Relaxed structures from a DFT study of Mg on B's site in free-standing monolayer h-BN

They can include metastable forms and reference structures, such as a clean host or a free molecule. Learned potentials proposed many of the starting structures, and made any amorphous part.

A slab (B80MgN81, net moment 1 μB), relaxed in HSE06:
162
Lattice="22.4557 0 0 -11.2278 19.4472 0 0 0 16" pbc="T T F"
B 3.741 10.802 6.939
N 1.243 12.241 6.924
N 3.74 12.242 6.924
B -0.004 12.962 6.935
B 2.492 12.962 6.915
N -0.005 14.403 6.92
N 2.491 14.402 6.91
B -1.252 15.124 6.943
B 1.244 15.123 6.91
B 3.739 15.123 6.942
N -1.251 16.565 6.938
N 1.244 16.564 6.914
B -0.002 17.285 6.926
B 2.493 17.285 6.946
N 0 18.727 6.938
B 7.492 0.002 7.026
B 9.983 0.001 6.956
B 12.477 0 6.966
N 7.49 1.443 7.024
N 9.984 1.442 6.969
N 12.48 1.441 6.995
B 8.738 2.163 6.992
B 11.233 2.162 6.987
N 8.738 3.604 6.996
N 11.233 3.603 7.009
B 7.491 4.325 7.013
B 9.986 4.324 7.004
N 4.995 5.765 7.036
N 7.49 5.765 7.002
N 9.985 5.765 7.017
B 3.748 6.487 7.042
B 6.242 6.486 7.003
B 8.738 6.486 7.009
N 1.246 7.919 7.041
N 3.744 7.925 6.991
N 6.241 7.926 6.983
N 8.736 7.927 7.019
B -0.003 8.639 7.042
B 2.494 8.641 6.991
B 4.992 8.645 6.972
B 7.489 8.648 7.001
N -2.498 10.08 7.048
N -0.003 10.079 6.991
N 2.493 10.081 6.951
N 4.99 10.084 6.954
N 7.488 10.087 7.011
B -1.251 10.801 7.002
B 1.244 10.801 6.952
B 6.239 10.805 6.981
N -3.747 12.243 7.046
N -1.252 12.241 6.971
N 6.236 12.244 6.99
B -2.499 12.963 6.998
B 4.988 12.963 6.956
N -2.5 14.404 6.983
N 4.985 14.402 6.97
B -3.747 15.125 7.031
N -3.746 16.566 7.026
N 3.737 16.563 6.964
B -2.497 17.286 6.976
N -2.493 18.727 6.974
N 2.494 18.726 6.976
N 14.975 1.439 7.102
B 6.244 2.165 7.084
B 13.729 2.159 7.057
N 6.244 3.605 7.055
N 13.727 3.6 7.083
B 4.998 4.325 7.09
B 12.481 4.322 7.05
B 14.975 4.318 7.142
N 2.501 5.769 7.113
N 12.479 5.763 7.068
N 14.974 5.76 7.138
B 1.248 6.481 7.116
B 11.232 6.485 7.05
B 13.726 6.483 7.106
N -3.743 7.919 7.135
N -1.249 7.918 7.099
N 11.231 7.926 7.073
N 13.724 7.924 7.117
N 16.219 7.92 7.139
B -4.991 8.641 7.125
B -2.497 8.639 7.093
B 9.983 8.648 7.06
B 12.477 8.647 7.11
B 14.971 8.644 7.131
N -4.992 10.082 7.103
N 9.982 10.089 7.096
N 12.475 10.088 7.146
N 14.968 10.086 7.141
B -6.24 10.805 7.125
B -3.746 10.802 7.065
B 8.735 10.811 7.072
N -6.242 12.246 7.134
N 8.734 12.25 7.118
B -4.994 12.965 7.089
B 7.483 12.965 7.07
N -4.995 14.406 7.091
N 7.478 14.4 7.116
B 6.232 15.122 7.064
N 6.224 16.558 7.125
B -4.991 17.287 7.102
B 4.984 17.283 7.058
N -4.981 18.728 7.097
N 4.982 18.723 7.104
B 3.741 19.445 7.055
B 5.01 0.005 7.211
N 5 1.446 7.191
B 16.225 2.154 7.213
N 3.753 3.607 7.198
N 16.221 3.596 7.213
B 2.511 4.336 7.223
N -2.495 5.757 7.239
N 0 5.758 7.203
N 17.469 5.754 7.207
B -1.249 6.478 7.179
B 16.221 6.478 7.161
B 18.713 6.478 7.194
B 11.227 10.811 7.154
B 13.72 10.81 7.166
N 11.225 12.251 7.227
N 13.718 12.252 7.213
B -7.489 12.968 7.194
B 9.978 12.975 7.228
N -7.489 14.408 7.236
B -6.242 15.126 7.172
N -6.24 16.568 7.192
N 17.467 1.434 7.332
B 3.754 2.166 7.292
B 0.002 4.324 7.35
B 17.471 4.31 7.262
B 12.468 12.977 7.273
N 9.975 14.411 7.348
B 8.718 15.12 7.286
B -7.482 17.285 7.341
B 7.461 17.272 7.332
B 6.225 19.437 7.273
N 1.269 3.627 7.378
N 18.717 3.587 7.373
B 19.957 4.318 7.355
N 12.465 14.417 7.383
B 13.719 15.126 7.356
N 8.699 16.541 7.431
N -8.731 16.563 7.449
N -7.45 18.731 7.368
N 7.445 18.711 7.423
N 2.519 1.452 7.514
B 18.722 2.139 7.475
N -1.251 3.603 7.451
B 11.215 15.147 7.49
B 2.554 0 7.621
B 1.284 2.207 7.617
N 19.957 1.416 7.733
B 21.197 2.172 7.711
N 11.206 16.578 7.749
B -9.971 17.279 7.723
B 9.886 17.263 7.859
B 8.662 19.376 7.851
N 0.044 1.625 8.019
N -9.8 18.678 8.023
N 9.719 18.581 8.341
Mg 11.228 19.441 9.09

A slab (B80MgN81, net moment 1 μB), relaxed in HSE06:
162
Lattice="22.4557 0 0 -11.2278 19.4472 0 0 0 16" pbc="T T F"
B 9.983 0 6.946
N -0.002 14.402 6.949
N 2.492 14.401 6.945
B 1.246 15.123 6.937
N -1.249 16.564 6.94
N 1.245 16.563 6.929
B -0.001 17.285 6.931
N 0.001 18.726 6.935
B 7.492 0 7.001
B 12.477 0 6.958
N 7.49 1.442 7.007
N 9.984 1.442 6.959
N 12.479 1.441 6.982
B 8.737 2.162 6.983
B 11.232 2.162 6.978
B 13.727 2.16 7.037
N 8.737 3.604 6.995
N 11.232 3.603 7.002
B 7.491 4.325 7.02
B 9.985 4.324 7.003
B 12.479 4.323 7.04
N 7.49 5.765 7.019
N 9.984 5.765 7.023
B 6.243 6.485 7.03
B 8.738 6.487 7.023
N 3.745 7.924 7.038
N 6.241 7.925 7.019
N 8.737 7.927 7.038
B 2.496 8.642 7.042
B 4.994 8.645 7.017
B 7.489 8.648 7.03
N -0.001 10.079 7.039
N 2.494 10.08 7.007
N 4.991 10.084 7.002
N 7.489 10.088 7.041
B -1.249 10.801 7.039
B 1.246 10.801 7.005
B 3.743 10.802 6.991
B 6.24 10.806 7.019
N -1.25 12.241 7.005
N 1.245 12.24 6.974
N 3.741 12.241 6.973
N 6.238 12.244 7.024
B -2.497 12.962 7.014
B -0.002 12.961 6.974
B 2.494 12.962 6.961
B 4.989 12.963 6.993
N -2.497 14.403 6.989
N 4.987 14.401 6.995
B -3.745 15.124 7.017
B -1.25 15.123 6.956
B 3.741 15.122 6.966
N -3.743 16.564 7.002
N 3.738 16.563 6.972
B -2.495 17.285 6.962
B 2.494 17.284 6.951
N -2.491 18.726 6.957
N 2.494 18.726 6.969
B 3.741 19.445 7.035
N 14.974 1.439 7.075
B 6.243 2.163 7.073
N 6.244 3.604 7.059
N 13.726 3.601 7.064
B 4.998 4.323 7.104
B 14.974 4.32 7.121
N 2.502 5.768 7.147
N 4.995 5.764 7.064
N 12.478 5.764 7.063
N 14.973 5.761 7.124
B 3.749 6.487 7.079
B 11.232 6.486 7.052
B 13.725 6.484 7.098
N -3.743 7.92 7.145
N -1.248 7.918 7.129
N 1.248 7.919 7.087
N 11.23 7.927 7.078
N 13.724 7.925 7.113
N 16.218 7.922 7.137
B -4.991 8.642 7.13
B -2.496 8.64 7.117
B -0.001 8.64 7.084
B 9.983 8.649 7.071
B 12.477 8.648 7.109
B 14.971 8.646 7.127
N -4.991 10.083 7.108
N -2.496 10.08 7.076
N 9.983 10.089 7.106
N 12.475 10.089 7.143
N 14.969 10.087 7.135
B -6.239 10.806 7.121
B -3.744 10.802 7.079
B 8.736 10.812 7.09
N -6.24 12.245 7.12
N -3.744 12.242 7.053
N 8.735 12.251 7.133
B -4.992 12.964 7.079
B 7.485 12.966 7.09
N -4.992 14.404 7.068
N 7.481 14.401 7.127
B -6.24 15.125 7.135
B 6.234 15.121 7.075
N -6.236 16.565 7.147
N 6.226 16.558 7.119
B -4.99 17.285 7.064
B 4.986 17.282 7.05
N -4.98 18.727 7.057
N 4.982 18.724 7.08
B 5.009 0.001 7.172
N 5 1.444 7.171
B 16.222 2.156 7.177
N 3.752 3.604 7.207
N 16.22 3.598 7.182
B 2.514 4.334 7.243
B 17.468 4.313 7.236
N -2.496 5.759 7.242
N 0.001 5.757 7.224
N 17.467 5.756 7.195
B -1.249 6.479 7.198
B 1.25 6.481 7.151
B 16.22 6.48 7.151
B 18.712 6.48 7.194
B 11.228 10.813 7.156
B 13.721 10.812 7.157
N 11.227 12.252 7.224
N 13.719 12.252 7.196
B -7.488 12.968 7.171
B 9.981 12.978 7.231
N -7.487 14.407 7.199
B 6.224 19.438 7.236
N 17.465 1.435 7.287
B 3.754 2.161 7.285
N 18.715 3.59 7.341
B 19.953 4.322 7.343
B 12.47 12.979 7.259
N 9.979 14.414 7.345
B -8.734 15.128 7.321
B 8.722 15.123 7.284
B -7.479 17.283 7.296
B 7.466 17.273 7.311
N -7.448 18.727 7.322
B 18.716 2.142 7.428
N -1.254 3.606 7.442
N 1.268 3.623 7.387
B 0.002 4.324 7.357
N 12.468 14.418 7.363
N 8.705 16.545 7.415
N -8.726 16.561 7.409
N 7.445 18.713 7.384
N 2.519 1.445 7.509
B 11.22 15.152 7.48
B 1.294 2.199 7.601
B -8.673 19.428 7.617
N 19.952 1.419 7.675
B 21.181 2.175 7.675
N 11.214 16.581 7.742
B -9.953 17.286 7.721
B 9.898 17.27 7.83
B 8.662 19.381 7.799
N 0.032 1.638 8.006
N -9.791 18.675 8.03
N 9.726 18.601 8.287
Mg 11.239 19.423 9.071

A slab (B80MgN81, charge +2, net moment 1 μB), relaxed in HSE06:
162
Lattice="22.4557 0 0 -11.2278 19.4472 0 0 0 16" pbc="T T F"
B 11.228 2.163 6.941
N 11.228 3.601 6.931
B 9.982 4.32 6.933
B 12.474 4.321 6.934
N 9.98 5.762 6.923
N 12.476 5.762 6.924
B 8.731 6.482 6.931
B 11.229 6.484 6.918
B 13.724 6.481 6.932
N 6.238 7.922 6.945
N 8.733 7.922 6.927
N 11.228 7.923 6.921
N 13.723 7.922 6.927
N 16.218 7.922 6.946
B -4.99 8.642 6.948
B 4.99 8.643 6.948
B 7.486 8.644 6.935
B 9.982 8.642 6.93
B 12.474 8.643 6.93
B 14.971 8.644 6.935
N -4.99 10.083 6.936
N -2.495 10.083 6.935
N 0 10.082 6.937
N 2.495 10.083 6.936
N 4.991 10.083 6.937
N 7.486 10.084 6.945
N 14.97 10.084 6.944
B -3.742 10.805 6.932
B -1.247 10.802 6.926
B 1.246 10.803 6.927
B 3.744 10.805 6.933
B 6.239 10.802 6.948
B 16.216 10.803 6.946
N -3.743 12.245 6.934
N -1.248 12.244 6.916
N 1.248 12.244 6.917
N 3.744 12.245 6.937
B -2.497 12.965 6.926
B 0.001 12.966 6.915
B 2.497 12.964 6.929
N -2.496 14.406 6.937
N 0 14.406 6.919
N 2.496 14.406 6.941
B -1.247 15.125 6.929
B 1.246 15.125 6.931
N -1.248 16.567 6.939
N 1.248 16.567 6.941
B 0.001 17.288 6.938
N 0 18.727 6.943
B 7.489 0.003 7.026
B 9.982 -0.001 6.953
B 12.474 0 6.955
B 14.968 0.003 7.031
N 7.483 1.442 7.022
N 9.98 1.441 6.951
N 12.476 1.441 6.952
N 14.973 1.441 7.026
B 8.731 2.161 6.973
B 13.724 2.161 6.976
N 6.238 3.601 7.043
N 8.733 3.601 6.959
N 13.723 3.601 6.961
N 16.219 3.601 7.047
B 7.486 4.323 6.981
B 14.971 4.323 6.984
N 4.99 5.76 7.02
N 7.485 5.761 6.956
N 14.971 5.761 6.958
N 17.466 5.76 7.022
B -3.745 6.486 7.026
B 3.746 6.486 7.024
B 6.239 6.48 6.97
B 16.216 6.481 6.971
N -3.743 7.922 6.973
N -1.248 7.922 6.999
N 1.248 7.922 6.999
N 3.743 7.922 6.973
B -2.497 8.643 6.966
B 0 8.645 6.976
B 2.497 8.642 6.966
N 9.981 10.084 6.955
N 12.475 10.084 6.955
B 8.732 10.803 6.969
B 11.228 10.804 6.979
B 13.724 10.803 6.968
N -6.238 12.244 6.971
N 6.238 12.244 6.974
N 8.734 12.245 7.02
N 11.228 12.245 7.042
N 13.722 12.245 7.018
B -7.484 12.961 7.021
B -4.989 12.963 6.964
B 4.989 12.964 6.968
B 7.485 12.961 7.025
N -4.991 14.405 6.996
N 4.991 14.405 7.002
B -3.743 15.127 6.975
B 3.744 15.127 6.98
N -3.744 16.567 6.998
N 3.744 16.567 7.004
B -2.496 17.287 6.969
B 2.496 17.286 6.973
N -2.495 18.728 6.976
N 2.495 18.728 6.98
B 6.24 2.162 7.078
B 16.216 2.162 7.083
B 4.992 4.322 7.077
B 17.463 4.321 7.081
N -2.498 5.765 7.094
N 0 5.763 7.134
N 2.498 5.765 7.093
B -1.25 6.485 7.074
B 1.25 6.486 7.073
B 9.982 12.961 7.077
B 12.473 12.962 7.075
N -7.485 14.402 7.088
N 7.485 14.401 7.094
B -6.237 15.122 7.068
B 6.237 15.121 7.075
N -6.237 16.566 7.128
N 6.237 16.565 7.136
B -4.985 17.286 7.07
B 4.985 17.286 7.077
N -4.986 18.728 7.091
N 4.987 18.728 7.098
B 5.005 0.004 7.196
B 17.45 0.004 7.203
N 4.989 1.442 7.184
N 17.467 1.442 7.189
N 3.743 3.6 7.185
N 18.713 3.599 7.188
B 2.507 4.333 7.2
B 19.949 4.333 7.202
N 9.982 14.404 7.186
N 12.473 14.405 7.183
B 8.727 15.109 7.2
B 13.728 15.109 7.195
B 3.746 2.163 7.269
B 18.71 2.163 7.273
N -1.256 3.619 7.338
N 1.257 3.619 7.337
B 0 4.339 7.279
B 11.228 15.121 7.269
N -8.723 16.55 7.328
N 8.722 16.549 7.335
B -7.472 17.279 7.27
B 7.472 17.278 7.278
N -7.467 18.726 7.328
N 7.467 18.726 7.336
N 2.495 1.441 7.472
N 19.962 1.44 7.474
N 11.228 16.565 7.47
B -9.956 17.249 7.55
B -1.267 2.202 7.557
B 1.269 2.202 7.556
B 9.956 17.248 7.553
B -8.688 19.444 7.55
B 8.689 19.444 7.554
N -9.829 18.639 7.946
N 0.001 1.619 7.96
N 9.829 18.638 7.95
Mg -11.225 19.444 9.085

A slab (B80MgN81, charge -1), relaxed in r2SCAN+rVV10:
162
Lattice="22.4948 0 0 -11.2474 19.4811 0 0 0 16" pbc="T T F"
N -2.5 10.1 6.932
N 0 10.1 6.911
N 2.5 10.1 6.932
B -3.75 10.822 6.949
B -1.25 10.821 6.906
B 1.25 10.821 6.906
B 3.75 10.822 6.949
N -3.75 12.266 6.932
N -1.25 12.265 6.886
N 1.25 12.265 6.886
N 3.75 12.266 6.931
B -2.501 12.988 6.905
B 0 12.987 6.882
B 2.501 12.988 6.905
N -2.501 14.431 6.91
N 0 14.431 6.886
N 2.501 14.431 6.91
B -1.251 15.153 6.905
B 1.251 15.153 6.905
N -1.25 16.596 6.932
N 1.25 16.596 6.932
B 0 17.317 6.949
B 9.996 0 7.029
B 12.499 0 7.029
N -3.75 7.936 7.024
N -1.25 7.935 6.991
N 1.25 7.935 6.991
N 3.75 7.936 7.025
B -4.998 8.657 7.028
B -2.499 8.654 6.978
B 0 8.653 6.96
B 2.499 8.654 6.979
B 4.998 8.657 7.029
N -4.999 10.101 6.992
N 5 10.101 6.993
B -6.249 10.824 7.027
B 6.249 10.824 7.028
N -6.249 12.266 7.023
N 6.25 12.266 7.023
B -5.002 12.99 6.977
B 5.002 12.99 6.977
N -5 14.431 6.989
N 5.001 14.431 6.989
B -3.753 15.154 6.958
B 3.753 15.154 6.958
N -3.75 16.596 6.989
N 3.751 16.596 6.99
B -2.503 17.318 6.977
B 2.503 17.318 6.978
N -2.5 18.76 7.024
N 0 18.76 6.993
N 2.5 18.76 7.024
B 7.494 -0.001 7.103
B 15.001 -0.001 7.104
N 9.996 1.443 7.075
N 12.499 1.443 7.075
B 8.741 2.162 7.122
B 11.248 2.163 7.089
B 13.754 2.162 7.122
N 8.746 3.607 7.146
N 11.248 3.607 7.121
N 13.749 3.607 7.145
B 9.996 4.327 7.135
B 12.499 4.327 7.134
N -2.502 5.775 7.146
N 2.502 5.775 7.146
N 7.497 5.771 7.146
N 9.997 5.772 7.141
N 12.498 5.772 7.141
N 14.999 5.771 7.144
B -3.746 6.49 7.104
B -1.249 6.488 7.091
B 1.249 6.488 7.092
B 3.747 6.49 7.105
B 6.243 6.489 7.123
B 8.745 6.493 7.135
B 11.248 6.494 7.14
B 13.75 6.493 7.134
B 16.252 6.489 7.122
N 6.248 7.935 7.075
N 8.748 7.937 7.121
N 11.248 7.937 7.141
N 13.748 7.937 7.119
N 16.247 7.935 7.074
B 7.497 8.659 7.089
B 9.997 8.661 7.134
B 12.498 8.661 7.133
B 14.998 8.659 7.088
N 7.499 10.103 7.074
N 9.998 10.103 7.144
N 12.497 10.103 7.144
N 14.996 10.103 7.073
B 8.749 10.83 7.121
B 13.746 10.83 7.121
B -7.5 12.991 7.102
B 7.5 12.991 7.102
N -7.497 14.427 7.143
N 7.497 14.427 7.143
B -6.253 15.156 7.088
B 6.253 15.156 7.089
N -6.247 16.594 7.15
B -5.004 17.318 7.089
B 5.004 17.318 7.09
N -4.995 18.76 7.144
N 4.995 18.76 7.145
N 7.493 1.443 7.152
N 15.002 1.443 7.152
N 6.246 3.606 7.234
N 16.249 3.606 7.233
B 7.492 4.325 7.173
B 15.003 4.325 7.172
N 0 5.774 7.153
N 4.996 5.768 7.154
N 17.499 5.768 7.152
B 11.248 10.83 7.171
N 8.751 12.27 7.151
N 11.248 12.269 7.231
N 13.745 12.27 7.151
B 10.001 13.002 7.25
B 12.494 13.002 7.25
N 6.247 16.594 7.15
B 6.234 2.159 7.252
B 16.261 2.159 7.251
B -2.498 4.333 7.321
B 2.498 4.333 7.322
B 4.987 4.319 7.253
B 17.508 4.319 7.252
B -8.744 15.152 7.318
B 8.744 15.152 7.319
B -6.246 19.478 7.32
B 6.247 19.478 7.32
N 4.994 1.442 7.377
N 17.501 1.442 7.377
N 3.747 3.604 7.378
N 18.749 3.604 7.378
B 0 4.333 7.367
N 10 14.435 7.375
N 12.495 14.435 7.375
B -7.495 17.315 7.364
B 7.495 17.315 7.364
B 3.725 2.151 7.537
B 18.77 2.151 7.537
N -1.262 3.637 7.469
N 1.262 3.637 7.469
B 11.248 15.179 7.535
N -8.728 16.569 7.465
N 8.729 16.569 7.466
N -7.466 18.755 7.466
N 7.466 18.755 7.467
N 2.507 1.447 7.857
N 19.988 1.447 7.857
B -1.237 2.237 7.921
B 1.237 2.237 7.921
N 11.248 16.587 7.855
B -9.928 17.291 7.918
B 9.929 17.291 7.918
B -8.691 19.433 7.919
B 8.691 19.434 7.919
N 0 1.738 8.368
N -9.742 18.612 8.367
N 9.742 18.612 8.367
Mg 0 -0.001 9.118

A slab (B80MgN81, charge -1), relaxed in HSE06:
162
Lattice="22.4557 0 0 -11.2278 19.4472 0 0 0 16" pbc="T T F"
N 1.248 12.244 6.849
B 0 12.965 6.844
N 0 14.406 6.849
N -2.496 10.082 6.911
N 0 10.082 6.888
N 2.496 10.082 6.907
B -3.744 10.803 6.926
B -1.248 10.802 6.878
B 1.248 10.802 6.876
B 3.744 10.803 6.923
N -3.744 12.245 6.911
N -1.248 12.244 6.85
N 3.744 12.245 6.907
B -2.497 12.966 6.879
B 2.497 12.966 6.876
N -2.497 14.406 6.889
N 2.497 14.406 6.887
B -1.249 15.127 6.878
B 1.249 15.127 6.877
N -1.248 16.568 6.909
N 1.249 16.568 6.908
B 0 17.288 6.924
B 9.978 0 7.009
B 12.477 0 7.008
N 9.978 1.441 7.047
N 12.478 1.441 7.047
N -3.743 7.922 7.022
N -1.248 7.921 7.001
N 1.248 7.921 6.999
N 3.743 7.922 7.018
N 6.237 7.921 7.045
B -4.989 8.642 7.011
B -2.494 8.639 6.974
B 0 8.638 6.959
B 2.494 8.639 6.97
B 4.989 8.641 7.007
N -4.991 10.083 6.97
N 4.991 10.083 6.966
N 7.486 10.085 7.045
N 14.969 10.086 7.049
B -6.239 10.806 7.011
B 6.239 10.806 7.006
N -6.238 12.245 7.021
N 6.239 12.245 7.017
B -4.993 12.967 6.974
B 4.993 12.967 6.97
N -4.992 14.406 7.002
N 4.992 14.406 6.999
B -3.747 15.128 6.96
B 3.747 15.128 6.957
N -3.744 16.567 7.002
N 3.744 16.567 7
B -2.499 17.288 6.973
B 2.499 17.288 6.971
N -2.495 18.728 7.021
N 0 18.728 6.968
N 2.496 18.728 7.019
B 7.482 -0.001 7.119
B 14.974 -0.001 7.118
B 8.726 2.158 7.105
B 11.228 2.159 7.052
B 13.73 2.158 7.106
N 8.73 3.6 7.114
N 11.228 3.601 7.07
N 13.725 3.601 7.116
B 9.978 4.32 7.085
B 12.478 4.32 7.086
N 7.483 5.761 7.113
N 9.98 5.762 7.08
N 12.476 5.762 7.081
N 14.972 5.761 7.117
B -3.74 6.48 7.12
B -1.247 6.478 7.124
B 1.246 6.478 7.122
B 3.74 6.48 7.115
B 6.232 6.477 7.103
B 8.73 6.481 7.084
B 11.228 6.482 7.076
B 13.726 6.481 7.087
B 16.224 6.477 7.108
N 8.732 7.923 7.069
N 11.228 7.924 7.08
N 13.723 7.923 7.072
N 16.219 7.921 7.05
B 7.484 8.644 7.05
B 9.98 8.646 7.084
B 12.476 8.646 7.085
B 14.972 8.644 7.054
N 9.981 10.086 7.113
N 12.475 10.086 7.114
B 8.734 10.811 7.103
B 13.722 10.811 7.105
B -7.486 12.968 7.118
B 7.486 12.968 7.115
B -6.241 15.129 7.124
B 6.241 15.129 7.121
B -4.994 17.288 7.125
B 4.994 17.288 7.123
N 7.48 1.44 7.161
N 14.976 1.44 7.161
N 6.235 3.6 7.243
N 16.22 3.6 7.246
B 7.478 4.318 7.154
B 14.977 4.318 7.157
N -2.498 5.767 7.183
N 0 5.766 7.198
N 2.498 5.767 7.179
N 4.987 5.758 7.158
N 17.468 5.758 7.163
B 11.228 10.812 7.154
N 8.735 12.249 7.158
N 11.228 12.247 7.242
N 13.721 12.249 7.16
N -7.482 14.401 7.181
N 7.483 14.401 7.179
N -6.234 16.564 7.2
N 6.234 16.564 7.198
N -4.985 18.727 7.183
N 4.985 18.727 7.182
B 6.224 2.156 7.273
B 16.232 2.156 7.275
B 4.979 4.312 7.272
B 17.477 4.312 7.276
B 9.983 12.979 7.271
B 12.473 12.979 7.272
N 4.988 1.441 7.42
N 17.468 1.441 7.422
N 3.741 3.599 7.419
N 18.714 3.599 7.423
B -2.495 4.328 7.37
B 0 4.329 7.423
B 2.495 4.328 7.367
N 9.982 14.408 7.418
N 12.474 14.408 7.418
B -8.727 15.123 7.368
B 8.727 15.123 7.367
B -7.479 17.283 7.423
B 7.479 17.283 7.423
B -6.232 19.444 7.369
B 6.232 19.444 7.37
N -1.261 3.636 7.528
N 1.261 3.636 7.526
N -8.71 16.537 7.526
N 8.71 16.537 7.526
N -7.448 18.722 7.527
N 7.448 18.721 7.528
B 3.721 2.148 7.584
B 18.735 2.148 7.587
B 11.228 15.151 7.583
N 2.505 1.446 7.909
N 19.951 1.446 7.911
N 11.228 16.555 7.907
B -1.237 2.237 7.974
B 1.237 2.237 7.973
B -9.91 17.257 7.97
B 9.909 17.257 7.971
B -8.672 19.401 7.971
B 8.672 19.4 7.974
N 0 1.74 8.417
N -9.723 18.578 8.412
N 9.722 18.577 8.416
Mg 0 0 9.156

A slab (B80MgN81, charge -2, net moment 1 μB), relaxed in r2SCAN+rVV10:
162
Lattice="22.4948 0 0 -11.2474 19.4811 0 0 0 16" pbc="T T F"
N -2.5 10.1 6.928
N 0 10.1 6.908
N 2.5 10.1 6.927
B -3.75 10.822 6.943
B -1.25 10.821 6.902
B 1.25 10.821 6.901
B 3.75 10.822 6.941
N -3.75 12.266 6.927
N -1.25 12.265 6.881
N 1.25 12.265 6.88
N 3.75 12.266 6.926
B -2.501 12.988 6.901
B 0 12.987 6.877
B 2.501 12.988 6.9
N -2.5 14.431 6.906
N 0 14.431 6.879
N 2.501 14.431 6.906
B -1.251 15.153 6.9
B 1.251 15.153 6.9
N -1.25 16.596 6.925
N 1.25 16.596 6.925
B 0 17.317 6.94
B 9.996 0 7.014
B 12.499 0 7.014
N -3.749 7.936 7.02
N -1.25 7.935 6.994
N 1.25 7.935 6.994
N 3.75 7.936 7.019
B -4.998 8.657 7.018
B -2.498 8.655 6.977
B 0 8.654 6.962
B 2.499 8.655 6.976
B 4.998 8.657 7.016
N -4.999 10.101 6.982
N 5 10.101 6.981
B -6.249 10.824 7.017
B 6.249 10.824 7.016
N -6.249 12.266 7.019
N 6.249 12.266 7.018
B -5.001 12.99 6.976
B 5.002 12.989 6.975
N -5 14.431 6.992
N 5 14.431 6.991
B -3.753 15.154 6.959
B 3.753 15.154 6.959
N -3.75 16.596 6.991
N 3.75 16.596 6.991
B -2.503 17.318 6.973
B 2.503 17.318 6.974
N -2.5 18.76 7.016
N 0 18.76 6.979
N 2.5 18.76 7.017
B 7.494 -0.001 7.099
B 15.001 -0.001 7.1
N 7.493 1.443 7.143
N 9.996 1.443 7.053
N 12.499 1.443 7.054
N 15.002 1.443 7.144
B 8.741 2.162 7.103
B 11.247 2.163 7.063
B 13.754 2.162 7.104
N 8.746 3.606 7.119
N 11.247 3.607 7.086
N 13.749 3.607 7.12
B 9.995 4.327 7.1
B 12.499 4.327 7.1
N 2.502 5.775 7.149
N 4.996 5.768 7.145
N 7.497 5.77 7.12
N 9.997 5.771 7.101
N 12.498 5.772 7.101
N 14.999 5.771 7.121
N 17.499 5.768 7.147
B -3.746 6.49 7.103
B -1.248 6.488 7.097
B 1.249 6.488 7.096
B 3.747 6.49 7.101
B 6.243 6.489 7.105
B 8.745 6.492 7.101
B 11.247 6.493 7.099
B 13.75 6.492 7.101
B 16.252 6.489 7.106
N 6.248 7.935 7.055
N 8.748 7.937 7.087
N 11.248 7.937 7.101
N 13.747 7.937 7.088
N 16.247 7.935 7.056
B 7.497 8.659 7.064
B 9.997 8.661 7.101
B 12.498 8.661 7.102
B 14.998 8.659 7.065
N 7.499 10.103 7.055
N 9.998 10.103 7.121
N 12.497 10.103 7.121
N 14.996 10.103 7.056
B 8.749 10.83 7.105
B 13.746 10.83 7.106
N 8.75 12.27 7.145
N 13.745 12.27 7.146
B -7.499 12.991 7.102
B 7.5 12.991 7.1
N -7.496 14.427 7.149
N 7.497 14.427 7.147
B -6.252 15.155 7.095
B 6.253 15.155 7.094
B -5.004 17.318 7.093
B 5.004 17.318 7.093
N -4.995 18.76 7.145
N 4.995 18.76 7.146
B 6.234 2.159 7.246
B 16.261 2.16 7.248
N 6.246 3.606 7.224
N 16.249 3.606 7.226
B 4.987 4.319 7.247
B 7.492 4.325 7.152
B 15.003 4.325 7.154
B 17.507 4.319 7.249
N -2.501 5.775 7.15
N 0 5.775 7.159
B 11.248 10.83 7.154
N 11.248 12.269 7.226
B 10.001 13.002 7.248
B 12.494 13.002 7.248
N -6.246 16.594 7.156
N 6.247 16.594 7.156
B -2.498 4.333 7.325
B 2.498 4.333 7.324
B -8.744 15.152 7.323
B 8.744 15.152 7.321
B -6.246 19.478 7.32
B 6.246 19.478 7.321
N 4.995 1.443 7.376
N 17.5 1.443 7.378
N 3.747 3.604 7.378
N 18.748 3.604 7.379
B 0 4.333 7.371
N 10 14.434 7.378
N 12.496 14.434 7.378
B -7.495 17.315 7.367
B 7.495 17.315 7.366
B 3.725 2.151 7.536
B 18.769 2.151 7.538
N -1.262 3.637 7.471
N 1.262 3.637 7.471
B 11.248 15.179 7.537
N -8.728 16.57 7.468
N 8.729 16.57 7.465
N -7.467 18.755 7.466
N 7.467 18.755 7.467
N 2.507 1.447 7.855
N 19.988 1.447 7.856
B -1.236 2.236 7.92
B 1.237 2.236 7.919
N 11.247 16.587 7.855
B -9.929 17.292 7.918
B 9.929 17.292 7.915
B -8.693 19.434 7.917
B 8.693 19.434 7.916
N 0 1.735 8.366
N -9.744 18.613 8.365
N 9.746 18.614 8.361
Mg 0 -0.001 9.123
